Relaxed structures from a DFT study of As on C's site in C (Fd-3m)

They can include metastable forms and reference structures, such as a clean host or a free molecule. Learned potentials proposed many of the starting structures, and made any amorphous part.

A periodic cell (AsC215, net moment 1 μB), relaxed in HSE06:
216
Lattice="0 0 10.6793 0 -10.6793 0 10.6793 0 0" pbc="T T T"
C 0.448 -10.232 0.449
C 7.562 -10.235 0.446
C 5.786 -8.454 0.444
C 9.345 -8.452 0.446
C 4.006 -6.673 0.446
C 7.564 -6.676 0.444
C 2.226 -4.894 0.446
C 5.784 -4.896 0.446
C 0.445 -3.119 0.449
C 4.004 -3.116 0.446
C 2.229 -1.335 0.449
C 9.342 -1.338 0.449
C 4.012 -10.234 0.452
C 2.23 -8.45 0.451
C 0.446 -6.668 0.452
C 9.344 -4.902 0.452
C 7.56 -3.12 0.451
C 5.778 -1.336 0.452
C 3.119 -9.342 1.337
C 6.672 -9.343 1.331
C 10.235 -9.341 1.333
C 1.337 -7.561 1.336
C 4.895 -7.564 1.334
C 8.453 -7.562 1.331
C 3.116 -5.784 1.335
C 6.674 -5.785 1.334
C 10.234 -5.783 1.336
C 1.337 -4.007 1.335
C 4.894 -4.006 1.335
C 8.452 -4.009 1.337
C 3.117 -2.227 1.335
C 6.671 -2.227 1.336
C 10.234 -2.227 1.334
C 1.337 -0.445 1.334
C 4.893 -0.445 1.336
C 8.452 -0.445 1.333
C 2.229 -10.233 2.222
C 5.778 -10.234 2.217
C 9.341 -10.231 2.218
C 4.005 -8.453 2.225
C 0.445 -8.449 2.221
C 7.56 -8.45 2.216
C 2.226 -6.674 2.225
C 5.784 -6.673 2.223
C 9.344 -6.667 2.217
C 0.445 -4.899 2.22
C 4.005 -4.895 2.224
C 7.563 -4.895 2.225
C 2.228 -3.118 2.221
C 5.784 -3.116 2.225
C 9.343 -3.119 2.222
C 0.447 -1.337 2.22
C 4.009 -1.335 2.22
C 7.56 -1.335 2.221
C 1.337 -9.342 3.11
C 4.892 -9.342 3.111
C 8.446 -9.336 3.098
C 3.115 -7.564 3.114
C 6.672 -7.562 3.111
C 10.232 -7.548 3.098
C 1.337 -5.785 3.112
C 4.894 -5.784 3.113
C 8.452 -5.782 3.111
C 3.116 -4.006 3.113
C 6.674 -4.005 3.114
C 10.235 -4.016 3.103
C 1.34 -2.23 3.105
C 4.895 -2.227 3.112
C 8.452 -2.227 3.11
C 3.126 -0.446 3.103
C 6.658 -0.443 3.098
C 10.233 -0.444 3.106
C 0.442 -10.233 3.99
C 4.007 -10.233 4.001
C 7.532 -10.231 3.972
C 2.225 -8.455 4.004
C 5.778 -8.45 3.999
C 9.341 -8.422 3.972
C 0.445 -6.671 4.001
C 4.004 -6.674 4.003
C 7.56 -6.668 3.999
C 2.228 -4.898 4.002
C 5.784 -4.894 4.003
C 9.343 -4.897 4.001
C 0.446 -3.138 3.981
C 4.009 -3.118 4.002
C 7.565 -3.115 4.004
C 2.248 -1.336 3.981
C 5.781 -1.335 4.001
C 9.343 -1.332 3.99
C 10.219 -9.302 4.84
C 8.412 -0.429 4.84
C 3.119 -9.342 4.893
C 6.66 -9.336 4.885
C 1.337 -7.56 4.893
C 4.893 -7.561 4.892
C 8.446 -7.55 4.885
C 3.117 -5.785 4.893
C 6.671 -5.783 4.892
C 10.234 -5.785 4.892
C 1.34 -4.015 4.89
C 4.895 -4.007 4.893
C 8.452 -4.009 4.893
C 10.244 -2.261 4.858
C 3.125 -2.229 4.89
C 6.67 -2.227 4.893
C 1.371 -0.454 4.859
C 4.895 -0.445 4.892
C 9.212 -10.102 5.626
C 0.561 -1.451 5.668
C 2.239 -10.233 5.787
C 5.781 -10.232 5.781
C 0.445 -8.44 5.784
C 4.008 -8.449 5.784
C 7.531 -8.421 5.774
C 2.229 -6.671 5.785
C 5.778 -6.668 5.784
C 9.342 -6.671 5.781
C 0.447 -4.9 5.782
C 4.009 -4.899 5.784
C 7.56 -4.898 5.784
C 2.248 -3.138 5.783
C 5.781 -3.119 5.785
C 9.343 -3.129 5.787
C 4.01 -1.337 5.782
C 7.55 -1.335 5.784
C 1.389 -9.302 6.69
C 4.896 -9.341 6.674
C 8.418 -9.308 6.655
C 6.661 -7.551 6.67
C 10.236 -7.556 6.672
C 3.131 -7.548 6.676
C 1.337 -5.785 6.675
C 4.893 -5.783 6.675
C 8.452 -5.786 6.674
C 3.126 -4.016 6.674
C 6.658 -4.021 6.676
C 10.233 -4.013 6.676
C 1.371 -2.261 6.665
C 8.412 -2.279 6.69
C 4.895 -2.227 6.675
C 3.123 -0.444 6.676
C 6.666 -0.447 6.672
As 10.195 -0.406 6.714
C 4.011 -10.231 7.567
C 7.56 -10.239 7.559
C 5.784 -8.452 7.563
C 2.257 -8.422 7.567
C 9.349 -8.45 7.559
C 0.448 -6.671 7.566
C 4.012 -6.667 7.565
C 7.562 -6.674 7.564
C 2.229 -4.897 7.565
C 5.778 -4.902 7.565
C 9.341 -4.901 7.567
C 0.442 -3.129 7.566
C 4.007 -3.119 7.565
C 7.532 -3.147 7.567
C 2.239 -1.332 7.566
C 5.781 -1.338 7.566
C 0.603 -10.102 7.696
C 9.212 -1.493 7.696
C 3.131 -9.336 8.463
C 6.674 -9.345 8.453
C 10.254 -9.308 8.491
C 4.898 -7.562 8.456
C 8.455 -7.563 8.453
C 1.344 -7.55 8.463
C 3.119 -5.782 8.457
C 6.672 -5.788 8.456
C 10.235 -5.786 8.457
C 1.337 -4.009 8.457
C 4.892 -4.009 8.457
C 8.446 -4.021 8.463
C 10.219 -2.279 8.497
C 3.119 -2.227 8.457
C 6.66 -2.234 8.463
C 8.418 -0.464 8.491
C 1.389 -0.429 8.497
C 4.896 -0.445 8.457
C 5.784 -10.235 9.347
C 9.349 -10.239 9.349
C 7.567 -8.457 9.342
C 4.014 -8.45 9.349
C 2.23 -6.668 9.349
C 5.786 -6.676 9.345
C 9.345 -6.674 9.347
C 0.445 -4.898 9.349
C 4.005 -4.895 9.346
C 7.56 -4.904 9.349
C 2.225 -3.115 9.344
C 5.778 -3.12 9.349
C 4.008 -1.335 9.349
C 2.257 -10.231 9.376
C 0.455 -8.421 9.378
C 9.341 -3.147 9.377
C 0.445 -1.335 9.359
C 7.531 -1.345 9.378
C 1.344 -9.336 10.249
C 4.898 -9.343 10.236
C 8.455 -9.345 10.235
C 3.119 -7.562 10.237
C 6.676 -7.566 10.233
C 10.239 -7.551 10.248
C 1.337 -5.783 10.238
C 4.895 -5.785 10.235
C 8.453 -5.788 10.236
C 3.115 -4.005 10.235
C 6.672 -4.009 10.237
C 1.337 -2.227 10.239
C 4.893 -2.227 10.238
C 8.446 -2.234 10.249
C 6.661 -0.45 10.248
C 10.236 -0.447 10.243
C 10.232 -4.021 10.25
C 3.131 -0.443 10.25

A periodic cell (AsC215, charge +1), relaxed in HSE06:
216
Lattice="0 0 10.6793 0 -10.6793 0 10.6793 0 0" pbc="T T T"
C 4.133 -6.804 0.316
C 2.095 -4.766 0.316
C 0.44 -10.238 0.444
C 4.007 -10.24 0.442
C 7.57 -10.241 0.444
C 2.224 -8.47 0.444
C 5.813 -8.484 0.441
C 9.341 -8.459 0.444
C 0.43 -6.676 0.444
C 7.569 -6.677 0.442
C 5.799 -4.894 0.444
C 9.339 -4.893 0.442
C 0.416 -3.086 0.441
C 4.005 -3.101 0.444
C 7.567 -3.111 0.444
C 2.222 -1.33 0.442
C 5.788 -1.332 0.444
C 9.338 -1.329 0.444
C 3.114 -9.354 1.335
C 6.688 -9.359 1.333
C 10.22 -9.359 1.336
C 1.291 -7.608 1.345
C 4.938 -7.608 1.325
C 8.454 -7.568 1.335
As 3.114 -5.785 1.335
C 6.684 -5.785 1.335
C 10.224 -5.785 1.335
C 1.291 -3.962 1.325
C 4.938 -3.962 1.345
C 8.454 -4.002 1.335
C 3.114 -2.216 1.335
C 6.688 -2.211 1.336
C 10.22 -2.211 1.333
C 1.332 -0.445 1.335
C 4.897 -0.445 1.335
C 8.454 -0.445 1.335
C 2.222 -10.24 2.227
C 5.788 -10.238 2.225
C 9.338 -10.241 2.225
C 0.416 -8.484 2.228
C 4.005 -8.469 2.225
C 7.567 -8.459 2.225
C 5.799 -6.676 2.225
C 9.339 -6.677 2.227
C 0.43 -4.894 2.225
C 7.569 -4.893 2.227
C 2.224 -3.101 2.225
C 5.813 -3.086 2.228
C 9.341 -3.111 2.225
C 0.44 -1.332 2.225
C 4.007 -1.33 2.227
C 7.57 -1.329 2.225
C 2.095 -6.804 2.354
C 4.133 -4.766 2.354
C 1.328 -9.358 3.121
C 4.897 -9.35 3.117
C 8.453 -9.348 3.117
C 6.679 -7.568 3.117
C 10.221 -7.571 3.121
C 8.454 -5.785 3.117
C 6.687 -3.999 3.121
C 10.229 -4.002 3.117
C 1.332 -2.22 3.117
C 4.901 -2.212 3.121
C 8.455 -2.222 3.117
C 3.114 -0.445 3.117
C 6.677 -0.444 3.117
C 10.231 -0.447 3.117
C 3.104 -7.608 3.158
C 1.291 -5.795 3.158
C 4.938 -5.775 3.158
C 3.125 -3.962 3.158
C 0.44 -10.24 4.009
C 4.005 -10.238 4.009
C 7.564 -10.235 4.006
C 2.221 -8.484 4.033
C 5.785 -8.456 4.006
C 9.338 -8.459 4.009
C 0.416 -6.678 4.033
C 4.005 -6.676 4.019
C 7.567 -6.676 4.009
C 2.224 -4.894 4.019
C 5.813 -4.892 4.033
C 9.341 -4.894 4.009
C 0.443 -3.114 4.006
C 4.008 -3.086 4.033
C 7.57 -3.111 4.009
C 2.224 -1.332 4.009
C 5.788 -1.33 4.009
C 9.344 -1.335 4.006
C 3.113 -9.359 4.908
C 6.675 -9.346 4.895
C 10.231 -9.347 4.897
C 1.328 -7.571 4.907
C 4.897 -7.568 4.9
C 8.453 -7.567 4.898
C 3.114 -5.785 4.904
C 6.688 -5.784 4.908
C 10.22 -5.786 4.908
C 1.332 -4.002 4.9
C 4.901 -3.999 4.907
C 8.455 -4.003 4.898
C 3.116 -2.211 4.908
C 6.677 -2.223 4.897
C 10.233 -2.224 4.895
C 1.332 -0.447 4.898
C 4.897 -0.444 4.898
C 8.454 -0.445 4.896
C 2.224 -10.241 5.79
C 5.786 -10.235 5.785
C 9.343 -10.236 5.785
C 0.44 -8.459 5.79
C 4.005 -8.459 5.788
C 7.564 -8.456 5.785
C 2.222 -6.677 5.789
C 5.788 -6.676 5.788
C 9.338 -6.676 5.79
C 0.44 -4.894 5.788
C 4.007 -4.893 5.789
C 7.57 -4.894 5.79
C 2.224 -3.111 5.788
C 5.789 -3.111 5.79
C 9.344 -3.114 5.785
C 0.443 -1.335 5.785
C 4.005 -1.329 5.79
C 7.565 -1.334 5.785
C 1.332 -9.348 6.676
C 4.897 -9.348 6.673
C 8.454 -9.346 6.674
C 3.114 -7.568 6.674
C 6.677 -7.567 6.673
C 10.231 -7.567 6.676
C 1.332 -5.785 6.674
C 4.897 -5.785 6.674
C 8.454 -5.785 6.674
C 3.114 -4.002 6.674
C 6.677 -4.003 6.676
C 10.231 -4.003 6.673
C 1.332 -2.222 6.673
C 4.897 -2.222 6.676
C 8.454 -2.224 6.674
C 3.114 -0.445 6.674
C 6.675 -0.445 6.674
C 10.233 -0.445 6.674
C 0.443 -10.235 7.564
C 4.005 -10.241 7.558
C 7.565 -10.236 7.563
C 2.224 -8.459 7.561
C 5.788 -8.459 7.559
C 9.344 -8.456 7.564
C 0.44 -6.676 7.561
C 4.007 -6.677 7.559
C 7.57 -6.676 7.558
C 2.222 -4.893 7.559
C 5.788 -4.894 7.561
C 9.338 -4.894 7.558
C 0.44 -3.111 7.559
C 4.005 -3.111 7.561
C 7.564 -3.114 7.564
C 2.224 -1.329 7.558
C 5.786 -1.335 7.564
C 9.343 -1.334 7.563
C 3.116 -9.359 8.44
C 1.332 -7.568 8.449
C 4.901 -7.571 8.441
C 3.114 -5.785 8.445
C 6.688 -5.786 8.44
C 10.22 -5.784 8.44
C 1.328 -3.999 8.441
C 4.897 -4.002 8.449
C 3.113 -2.211 8.44
C 6.677 -9.347 8.452
C 10.233 -9.346 8.453
C 8.455 -7.567 8.451
C 8.453 -4.003 8.451
C 6.675 -2.224 8.453
C 10.231 -2.223 8.452
C 1.332 -0.444 8.451
C 4.897 -0.447 8.451
C 8.454 -0.445 8.453
C 2.224 -10.238 9.34
C 5.788 -10.24 9.34
C 9.344 -10.235 9.343
C 0.443 -8.456 9.343
C 4.008 -8.484 9.315
C 7.57 -8.459 9.34
C 2.224 -6.676 9.33
C 5.813 -6.678 9.315
C 9.341 -6.676 9.34
C 0.416 -4.892 9.315
C 4.005 -4.894 9.33
C 7.567 -4.894 9.34
C 2.221 -3.086 9.315
C 5.785 -3.114 9.343
C 9.338 -3.111 9.34
C 0.44 -1.33 9.34
C 4.005 -1.332 9.34
C 7.564 -1.335 9.343
C 1.332 -9.35 10.231
C 4.901 -9.358 10.228
C 8.455 -9.348 10.232
C 3.124 -7.608 10.191
C 6.687 -7.571 10.228
C 10.229 -7.568 10.231
C 1.291 -5.775 10.191
C 4.938 -5.795 10.191
C 8.454 -5.785 10.231
C 3.104 -3.962 10.191
C 6.679 -4.002 10.231
C 10.221 -3.999 10.228
C 1.328 -2.212 10.228
C 4.897 -2.22 10.231
C 8.453 -2.222 10.232
C 3.114 -0.445 10.231
C 6.677 -0.447 10.232
C 10.231 -0.444 10.232

A periodic cell (AsC215, charge +1), relaxed in HSE06:
216
Lattice="0 0 10.6793 0 -10.6793 0 10.6793 0 0" pbc="T T T"
C 0.448 -10.232 0.449
C 7.561 -10.234 0.447
C 2.229 -8.45 0.449
C 5.785 -8.453 0.444
C 9.344 -8.45 0.447
C 4.006 -6.673 0.445
C 7.563 -6.674 0.444
C 2.227 -4.895 0.444
C 5.784 -4.896 0.445
C 9.344 -4.901 0.45
C 0.446 -3.119 0.447
C 4.005 -3.116 0.444
C 7.56 -3.119 0.449
C 2.229 -1.335 0.447
C 5.779 -1.336 0.45
C 9.342 -1.337 0.449
C 4.011 -10.233 0.45
C 0.446 -6.668 0.45
C 3.118 -9.342 1.335
C 6.672 -9.342 1.333
C 10.235 -9.341 1.334
C 1.338 -7.561 1.335
C 4.895 -7.563 1.334
C 8.452 -7.561 1.333
C 3.116 -5.785 1.334
C 6.674 -5.785 1.334
C 10.235 -5.785 1.334
C 1.338 -4.008 1.333
C 4.895 -4.006 1.334
C 8.452 -4.008 1.335
C 3.118 -2.227 1.333
C 6.672 -2.227 1.335
C 10.235 -2.228 1.334
C 1.338 -0.445 1.334
C 4.895 -0.445 1.334
C 8.452 -0.445 1.334
C 2.229 -10.234 2.22
C 5.779 -10.233 2.218
C 9.342 -10.232 2.219
C 0.446 -8.45 2.22
C 4.005 -8.453 2.224
C 7.56 -8.45 2.218
C 2.227 -6.674 2.224
C 5.784 -6.673 2.223
C 9.344 -6.668 2.218
C 0.446 -4.901 2.218
C 4.006 -4.896 2.223
C 7.563 -4.895 2.224
C 2.229 -3.119 2.218
C 5.785 -3.116 2.224
C 9.344 -3.119 2.22
C 0.448 -1.337 2.219
C 4.011 -1.336 2.218
C 7.56 -1.335 2.22
C 1.338 -9.341 3.109
C 4.894 -9.342 3.111
C 8.448 -9.338 3.101
C 3.116 -7.563 3.113
C 6.672 -7.562 3.111
C 10.233 -7.55 3.1
C 1.338 -5.786 3.111
C 4.895 -5.785 3.112
C 8.452 -5.783 3.111
C 3.118 -4.007 3.111
C 6.674 -4.006 3.113
C 10.236 -4.019 3.1
C 1.342 -2.231 3.101
C 4.896 -2.227 3.111
C 8.452 -2.228 3.109
C 3.129 -0.446 3.1
C 6.661 -0.444 3.1
C 10.235 -0.445 3.104
C 0.446 -10.234 3.989
C 4.008 -10.234 3.999
C 7.536 -10.231 3.975
C 2.226 -8.453 4.003
C 5.779 -8.45 3.999
C 9.341 -8.426 3.975
C 0.446 -6.671 3.999
C 4.005 -6.674 4.002
C 7.56 -6.669 3.999
C 2.229 -4.9 3.999
C 5.785 -4.895 4.002
C 9.344 -4.898 3.999
C 0.449 -3.143 3.975
C 4.01 -3.119 3.999
C 7.564 -3.116 4.003
C 2.254 -1.338 3.975
C 5.781 -1.335 3.999
C 9.344 -1.335 3.989
C 3.12 -9.341 4.891
C 6.662 -9.338 4.887
C 10.224 -9.301 4.85
C 1.338 -7.559 4.891
C 4.894 -7.561 4.891
C 8.448 -7.551 4.887
C 3.118 -5.786 4.891
C 6.672 -5.783 4.891
C 10.235 -5.785 4.891
C 1.342 -4.018 4.887
C 4.896 -4.008 4.891
C 8.452 -4.01 4.891
C 10.245 -2.268 4.85
C 3.128 -2.231 4.887
C 6.67 -2.228 4.891
C 1.379 -0.455 4.85
C 4.895 -0.445 4.891
C 8.411 -0.435 4.85
C 9.216 -10.105 5.654
C 0.574 -1.464 5.654
C 2.24 -10.234 5.783
C 5.78 -10.232 5.781
C 4.008 -8.45 5.783
C 0.446 -8.44 5.783
C 7.536 -8.426 5.78
C 2.229 -6.671 5.783
C 5.779 -6.668 5.783
C 9.342 -6.669 5.781
C 0.448 -4.9 5.781
C 4.011 -4.901 5.783
C 7.56 -4.898 5.783
C 2.254 -3.143 5.78
C 5.781 -3.119 5.783
C 9.344 -3.129 5.783
C 4.01 -1.337 5.781
C 7.55 -1.335 5.783
C 1.379 -9.301 6.684
C 4.895 -9.341 6.674
C 8.411 -9.301 6.663
C 3.129 -7.55 6.675
C 6.661 -7.55 6.672
C 10.235 -7.555 6.674
C 1.338 -5.785 6.674
C 4.895 -5.784 6.674
C 8.452 -5.785 6.674
C 3.129 -4.019 6.672
C 6.661 -4.019 6.675
C 10.235 -4.014 6.674
C 1.379 -2.268 6.663
C 8.411 -2.268 6.684
C 4.895 -2.228 6.674
C 3.125 -0.445 6.674
C 6.665 -0.445 6.674
As 10.235 -0.445 6.674
C 4.01 -10.232 7.566
C 7.55 -10.234 7.564
C 5.781 -8.45 7.564
C 2.254 -8.426 7.567
C 9.344 -8.44 7.564
C 0.448 -6.669 7.566
C 4.011 -6.668 7.564
C 7.56 -6.671 7.564
C 2.229 -4.898 7.564
C 5.779 -4.901 7.564
C 9.342 -4.9 7.566
C 0.446 -3.129 7.564
C 4.008 -3.119 7.564
C 7.536 -3.143 7.567
C 2.24 -1.335 7.564
C 5.78 -1.337 7.566
C 0.574 -10.105 7.693
C 9.216 -1.464 7.693
C 3.128 -9.338 8.46
C 6.67 -9.341 8.456
C 10.245 -9.301 8.497
C 1.341 -7.551 8.46
C 4.896 -7.561 8.456
C 8.452 -7.559 8.456
C 3.118 -5.783 8.456
C 6.672 -5.786 8.456
C 10.235 -5.785 8.456
C 1.338 -4.01 8.456
C 4.894 -4.008 8.456
C 8.448 -4.018 8.46
C 10.224 -2.268 8.497
C 3.12 -2.228 8.456
C 6.662 -2.231 8.46
C 8.411 -0.455 8.497
C 1.379 -0.435 8.497
C 4.895 -0.445 8.456
C 5.781 -10.234 9.348
C 4.01 -8.45 9.348
C 7.564 -8.453 9.344
C 2.229 -6.669 9.348
C 5.785 -6.674 9.345
C 9.344 -6.671 9.348
C 0.446 -4.898 9.348
C 4.005 -4.895 9.345
C 7.56 -4.9 9.348
C 2.226 -3.116 9.344
C 5.779 -3.119 9.348
C 4.008 -1.335 9.348
C 2.254 -10.231 9.372
C 9.344 -10.234 9.358
C 0.449 -8.426 9.372
C 9.341 -3.143 9.372
C 0.446 -1.335 9.358
C 7.536 -1.338 9.372
C 1.341 -9.338 10.246
C 4.896 -9.342 10.236
C 8.452 -9.341 10.239
C 3.118 -7.562 10.236
C 6.674 -7.563 10.234
C 10.236 -7.55 10.247
C 1.338 -5.783 10.236
C 4.895 -5.785 10.235
C 8.452 -5.786 10.236
C 3.116 -4.006 10.234
C 6.672 -4.007 10.236
C 10.233 -4.019 10.247
C 1.338 -2.228 10.239
C 4.894 -2.227 10.236
C 8.448 -2.231 10.246
C 3.129 -0.444 10.247
C 6.661 -0.446 10.247
C 10.235 -0.445 10.243
